Computed properties of BaSr2Ca3Si2Cl4 (C2)

BaSr2Ca3Si2Cl4 was derived from Sr3SiCl2 (Immm; itself a constructed crystal) by replacing 66.7% of the Sr by Pb in an ordered pattern, then replacing Pb by Ba, then replacing 75% of the Ba by Ca in an ordered pattern.

r2SCAN: meta-GGA DFT (our DFT code), gave the structure
HSE06: hybrid DFT (VASP), relaxed for itself

Computing times, on virtual CPUs of a shared AMD EPYC server
Method | k-points | One run
r2SCAN (our DFT code) | 5×5×4 | 2.3 min on 1 CPU
HSE06 (VASP) | 2×2×2 | not given
One run is the wall time to compute the 12-atom cell from scratch, at fixed geometry with those k-points, plus any analysis of its bands, orbitals and charges, which differs between methods. Semilocal runs correct the energies, forces and stresses of HSE06 (VASP) for a coarse k-mesh, and a single run's time leaves them out.

The HSE06 k-mesh is coarse, which can put its gap about 0.05 eV off.

data_BaSr2Ca3Si2Cl4
_symmetry_space_group_name_H-M 'C2'
_symmetry_Int_Tables_number 5
_cell_length_a 7.574
_cell_length_b 13.182
_cell_length_c 7.564
_cell_angle_alpha 90
_cell_angle_beta 107.87
_cell_angle_gamma 90
loop_
_atom_site_label
_atom_site_fract_x
_atom_site_fract_y
_atom_site_fract_z
Si1 0.2444 0.4949 0.2507
Cl1 0.2576 0.1741 0.233
Cl2 0.2218 0.824 0.225
Sr1 0 0.9963 0
Sr2 0 0.5019 0.5
Ca1 0 0.8579 0.5
Ca2 0 0.3531 0
Ca3 0 0.6402 0
Ba1 0 0.1646 0.5

Band gap (eV): r2SCAN gives 0.31, HSE06 gives 0.74
Formation energy (eV/atom): r2SCAN gives −1.610, HSE06 gives −1.464
Volume per atom (Å³): r2SCAN gives 29.95, HSE06 gives 30.48

In r2SCAN the valence edge is mainly Si p; the conduction edge is mainly Sr d, Ca d and Ba d. PBEsol in our DFT code disagrees on the band gap, giving 0.00 eV. r2SCAN+SOC in our DFT code has no result, as its electronic state failed the program's own checks. The hybrid MN12-SX in the program VASP has no result, as it failed a test of convergence.

At 0 K, r2SCAN finds no imaginary vibration at the zone centre, though the machine-learned potential PET-OMat-S finds almost no stiffness against one strain. Its r2SCAN energy of mixing from Ba2SrSiCl2 and SrCa2SiCl2 in the Immm structure is +9 meV/atom.